Relaxed structures: amorphous Al65Si35 oxynitride with 42% N

A learned potential made each cell by melting and quenching, and DFT then relaxed it at 0 K.

A cell of the glass, with its volume free (Al28N24O34Si14), relaxed in r2SCAN+rVV10:
100
Lattice="10.3546 0 0 0 10.3546 0 0 0 10.3546" pbc="T T T"
Al 9.501 8.737 0.249
N 0.787 1.491 0.442
Al 9.855 2.975 0.543
O 1.835 6.377 0.492
N 4.231 9.244 0.595
O 6.998 0.033 0.77
Al 2.395 4.641 0.781
N 6.085 6.97 0.818
N 9.329 6.899 0.883
O 3.555 1.609 1.084
Al 4.949 2.833 1.324
N 7.601 4.454 1.278
Si 5.016 8.059 1.521
N 0.683 4.499 1.645
Si 0.486 6.192 1.557
Al 7.505 6.218 1.718
O 3.811 4.152 1.816
O 9.592 9.506 1.846
Al 3.528 10.33 1.863
Al 0.46 0.498 2.08
O 9.264 2.643 2.315
O 3.69 7.438 2.297
Al 6.547 0.209 2.469
N 6.299 2.212 2.543
Si 7.692 3.324 2.487
O 1.924 9.9 2.468
O 0.673 7.313 2.736
O 5.988 8.777 2.686
Al 9.332 8.032 2.986
O 4.581 0.361 3.222
Al 0.131 3.648 3.31
N 7.941 6.932 3.426
O 1.796 2.847 3.488
Al 3.185 3.962 3.457
Al 1.489 8.645 3.705
N 7.892 0.107 3.787
Si 3.55 6.893 3.838
O 0.309 0.82 3.903
O 2.64 5.538 3.868
N 7.423 3.875 4.104
O 9.977 5.127 4.21
Al 6.434 7.798 4.163
Si 6.113 2.815 4.273
N 5.118 6.483 4.256
O 10.132 8.868 4.386
N 4.407 3.041 4.483
Si 9.394 0.023 4.577
Al 8.202 5.494 4.718
Al 4.288 1.111 4.765
N 2.798 8.131 4.774
Al 1.365 2.045 5.086
O 10.146 2.859 5.094
Si 7.173 0.094 5.361
N 6.135 1.496 5.532
N 6.381 9.008 5.586
Al 0.282 4.416 5.8
N 2.821 1.122 5.892
Si 5.276 6.003 5.866
O 1.885 3.663 6.086
N 6.921 5.954 6.054
N 8.724 0.203 6.174
Al 3.614 3.387 6.201
Al 2.746 7.637 6.546
O 4.415 4.847 6.575
O 1.279 6.689 6.556
O 4.486 7.264 6.681
N 9.392 5.302 6.784
O 9.269 8.083 7.068
Al 5.537 8.618 7.081
Si 10.158 6.731 7.18
Al 6.19 2.062 7.416
Al 7.665 5.068 7.399
Si 3.428 1.004 7.51
Si 9.363 9.668 7.498
O 4.407 9.969 7.567
O 0.557 10.128 7.587
N 4.377 2.459 7.653
O 7.152 3.445 7.913
O 2.76 8.096 8.383
O 6.689 0.77 8.475
O 0.122 6.698 8.83
O 5.64 8.094 8.788
N 2.625 0.723 9.011
Al 4.354 3.873 8.973
N 7.416 5.805 9.083
O 4.684 5.596 9.205
Al 4.04 9.178 9.185
N 8.908 9.86 9.218
Al 0.862 0.129 9.276
Si 5.945 6.579 9.527
Al 1.592 7.483 9.5
O 9.43 4.14 9.649
N 2.681 3.544 9.738
Al 9.133 5.837 9.701
Si 7.653 0.606 9.77
Al 7.421 3.746 9.821
O 5.631 3.208 10.106
Si 2.431 1.958 10.21
O 8.281 2.086 10.187
O 0.877 8.926 10.172

A cell of the glass, with its volume free (Al26N24O33Si15), relaxed in r2SCAN+rVV10:
98
Lattice="10.3812 0 0 0 10.3812 0 0 0 10.3812" pbc="T T T"
Al 0.471 1.209 0.103
N 2.819 3.343 0.073
N 6.664 10.027 0.435
Al 4.213 2.34 0.643
Al 7.14 4.599 0.604
N 6.113 2.598 0.81
O 8.118 6.331 0.787
N 3.201 6.588 0.84
O 10.001 10.297 0.918
Al 9.664 3.933 0.997
Si 5.178 9.34 1.018
Si 4.813 6.218 1.198
O 5.679 7.736 1.261
N 0.339 2.488 1.459
O 0.146 5.347 1.481
Al 8.212 10.082 1.494
Al 2.066 3.11 1.699
Al 9.521 6.859 1.724
O 0.749 7.662 1.732
Al 1.745 6.119 1.992
O 3.209 1.763 2.113
Si 7.002 2.464 2.262
N 7.93 4.01 2.279
N 8.835 8.563 2.309
Al 0.323 9.322 2.304
N 8.084 1.247 2.448
O 5.446 5.357 2.389
O 4.761 9.963 2.425
O 2.443 4.503 2.665
Al 9.762 1.768 2.882
O 2.024 9.456 3.028
Al 3.341 0.289 3.147
O 5.82 2.673 3.464
O 0.008 0.373 3.731
Al 5.84 4.447 3.827
Si 8.564 4.634 3.764
N 9.023 6.275 3.82
O 1.823 6.47 3.808
O 9.805 3.402 3.933
Si 8.743 8.04 3.896
Al 1.808 8.166 4.29
Al 2.675 4.977 4.405
O 7.439 8.704 4.577
O 4.457 4.903 4.707
N 10.22 8.368 4.798
N 3.757 0.753 4.91
Al 5.405 1.662 4.938
O 1.913 3.114 4.881
N 7.434 4.221 4.999
Si 0.34 3.238 5.388
N 7.019 1.007 5.481
N 3.063 8.283 5.515
Al 10.293 10.188 5.484
Al 10.024 6.603 5.624
Si 6.988 9.721 5.799
Al 8.131 2.341 5.923
N 9.986 1.818 6.048
Al 3.023 2.099 6.006
O 4.683 2.797 6.117
N 0.016 4.749 6.093
Al 3.945 9.677 6.115
N 2.715 5.311 6.327
O 5.594 9.232 6.334
Al 4.4 4.492 6.477
Al 7.533 5.038 6.674
O 8.432 6.627 6.759
Al 2.845 7.111 6.786
O 8.135 9.326 6.916
N 0.916 7.012 7.094
Si 1.213 5.296 7.192
O 5.866 5.388 7.157
N 0.585 9.887 7.19
O 8.087 3.409 7.406
N 2.129 2.414 7.571
Al 0.695 1.267 7.666
O 3.409 10.127 7.705
Si 8.196 7.964 7.791
Si 0.597 8.426 8.067
O 4.033 4.213 8.296
O 3.706 6.987 8.478
O 1.378 4.706 8.688
Al 4.946 5.67 8.666
O 6.929 7.663 8.711
O 9.494 8.128 8.738
Si 2.587 3.538 8.816
Si 8.509 2.716 8.886
O 7.406 1.522 8.977
O 9.966 1.859 8.991
Si 3.418 0.106 9.255
O 1.601 8.198 9.35
O 1.893 0.601 9.701
N 4.628 1.203 9.667
Si 3.037 7.707 9.909
N 8.522 3.909 9.995
Si 6.256 1.172 10.072
N 5.772 5.662 10.244
N 3.901 9.129 10.253
Al 6.89 7.229 10.367

A cell of the glass, with its volume free (Al26N24O33Si15), relaxed in r2SCAN+rVV10:
98
Lattice="10.3395 0 0 0 10.3395 0 0 0 10.3395" pbc="T T T"
O 5.876 5.491 0.022
O 9.359 9.262 0.122
Al 8.912 2.938 0.232
Al 0.788 9.721 0.2
O 4.082 9.692 0.548
Al 6.461 7.124 0.701
O 3.4 1.597 0.82
Si 6.086 4.113 0.904
O 0.652 5.608 0.855
Si 3.75 7.989 0.923
O 7.734 3.918 1.194
Al 1.631 2.492 1.255
N 10.031 2.674 1.676
Al 8.878 8.613 1.709
N 1.037 0.18 1.805
Si 4.268 0.579 1.809
N 7.851 7.17 1.759
N 5.028 7.5 1.825
N 2.282 8.04 1.783
O 5.802 0.852 2.099
Al 1.074 6.694 2.191
O 5.496 4.167 2.39
Al 9.889 1.083 2.545
O 8.523 10.196 2.499
O 2.382 3.18 2.63
Al 8.751 3.595 2.667
Si 2.042 9.45 2.71
N 10.116 7.897 2.971
N 3.442 0.056 3.159
Al 8.708 6.606 3.185
Al 6.939 0.233 3.262
O 8.011 2.18 3.509
O 1.504 5.589 3.584
Al 5.187 7.543 3.589
N 8.943 4.924 3.826
Si 2.254 4.109 3.893
Al 5.318 4.419 4.069
N 6.335 8.943 4.083
O 0.083 0.913 4.195
Al 10.244 9.368 4.277
O 5.853 6.079 4.508
N 1.753 9.211 4.46
O 3.673 4.33 4.601
Si 2.966 0.175 4.824
O 1.013 3.603 4.916
O 8.188 6.954 4.9
O 6.558 0.921 5.025
Al 0.062 5.114 4.957
O 3.884 7.447 4.959
Si 7.558 2.223 5.091
Si 7.534 8.379 5.197
N 6.643 3.664 5.311
N 8.792 9.45 5.349
O 2.384 1.57 5.494
Al 7.695 5.314 5.498
Al 2.187 7.722 5.513
Al 0.608 1.915 5.669
Al 5.691 9.793 5.691
O 0.692 6.626 5.851
N 4.079 10.278 6.04
N 8.828 1.911 6.212
Al 5.075 6.728 6.196
Si 9.057 0.186 6.613
N 9.269 4.946 6.557
N 6.511 8.314 6.583
O 0.375 0.208 6.691
Al 3.833 1.485 6.996
Si 5.995 3.859 6.964
O 4.623 3.037 7.063
N 6.158 5.518 7.148
O 2.068 8.405 7.114
Si 10.103 6.281 7.314
O 0.547 2.735 7.424
Al 9.1 3.385 7.545
O 3.958 6.684 7.593
O 8.949 7.373 7.718
O 7.158 3.119 7.921
Al 1.499 9.889 7.936
N 8.296 9.893 8.022
Si 7.542 8.262 8.054
N 2.596 1.081 8.327
N 0.977 5.99 8.502
Al 2.448 7.275 8.527
O 5.225 0.884 8.567
Si 1.261 2.098 8.766
Al 5.343 6.392 8.788
Al 6.478 1.961 9.162
N 0.285 0.741 9.315
O 9.48 4.072 9.302
N 6.55 7.755 9.295
Si 8.963 0.245 9.441
O 1.723 8.826 9.402
Al 3.852 0.724 9.625
Si 0.679 4.833 9.75
N 1.562 3.327 9.905
O 3.662 7.121 9.891
N 8.029 1.495 9.965
O 5.596 2.948 10.281
